Relaxed crystal structures

Th3Tl5 (Cmcm), relaxed in r2SCAN:
{"group": "Cmcm", "cell": {"a": 10.375, "b": 8.388, "c": 10.474}, "sites": [["Th", "4c", 0, 0.1216, 0.25], ["Th", "8e", 0.2924, 0, 0], ["Tl", "4c", 0, 0.5089, 0.25], ["Tl", "8f", 0, 0.1976, 0.5448], ["Tl", "8g", 0.2148, 0.7844, 0.25]]}

Nb5W2 (I4/mmm), relaxed in r2SCAN:
{"group": "I4/mmm", "cell": {"a": 3.246, "c": 22.97}, "sites": [["Nb", "2a", 0, 0, 0], ["Nb", "4e", 0, 0, 0.1459], ["Nb", "4e", 0, 0, 0.4272], ["W", "4e", 0, 0, 0.2833]]}

Nb5W2 (R-3m), relaxed in r2SCAN:
{"group": "R-3m", "cell": {"a": 4.619, "c": 19.621}, "sites": [["Nb", "3a", 0, 0, 0], ["Nb", "6c", 0, 0, 0.1418], ["Nb", "6c", 0, 0, 0.2865], ["W", "6c", 0, 0, 0.4307]]}
